Relaxed structures: Sc2Zn2CP2

Biaxial strain was applied to Sc2Zn2CP2 in the (0001) plane. Positive strain is tensile. The atoms and the rest of the lattice relaxed, so that the only stress is the imposed one.

Sc2Zn2CP2 (P-6m2), relaxed in PBE (VASP):
{"group": "P-6m2", "cell": {"a": 3.809, "c": 9.565}, "sites": [["C", "1e", "2/3", "1/3", 0], ["P", "2h", "1/3", "2/3", 0.3209], ["Sc", "1c", "1/3", "2/3", 0], ["Sc", "1f", "2/3", "1/3", 0.5], ["Zn", "2i", "2/3", "1/3", 0.207]]}

Sc2Zn2CP2 (P-6m2), -1.2% biaxial strain in the (0001) plane, relaxed in PBE (VASP):
{"group": "P-6m2", "cell": {"a": 3.764, "c": 9.598}, "sites": [["C", "1e", "2/3", "1/3", 0], ["P", "2h", "1/3", "2/3", 0.3216], ["Sc", "1c", "1/3", "2/3", 0], ["Sc", "1f", "2/3", "1/3", 0.5], ["Zn", "2i", "2/3", "1/3", 0.207]]}

Sc2Zn2CP2 (P-6m2), -2.4% biaxial strain in the (0001) plane, relaxed in PBE (VASP):
{"group": "P-6m2", "cell": {"a": 3.718, "c": 9.634}, "sites": [["C", "1e", "2/3", "1/3", 0], ["P", "2h", "1/3", "2/3", 0.3223], ["Sc", "1c", "1/3", "2/3", 0], ["Sc", "1f", "2/3", "1/3", 0.5], ["Zn", "2i", "2/3", "1/3", 0.207]]}

Sc2Zn2CP2 (P-6m2), -3.6% biaxial strain in the (0001) plane, relaxed in PBE (VASP):
{"group": "P-6m2", "cell": {"a": 3.672, "c": 9.673}, "sites": [["C", "1e", "2/3", "1/3", 0], ["P", "2h", "1/3", "2/3", 0.323], ["Sc", "1c", "1/3", "2/3", 0], ["Sc", "1f", "2/3", "1/3", 0.5], ["Zn", "2i", "2/3", "1/3", 0.2068]]}

Sc2Zn2CP2 (P-6m2), -3.6% biaxial strain in the (0001) plane, other dimensions held, relaxed in PBE (VASP):
{"group": "P-6m2", "cell": {"a": 3.672, "c": 9.565}, "sites": [["C", "1e", "2/3", "1/3", 0], ["P", "2h", "1/3", "2/3", 0.3225], ["Sc", "1c", "1/3", "2/3", 0], ["Sc", "1f", "2/3", "1/3", 0.5], ["Zn", "2i", "2/3", "1/3", 0.2072]]}
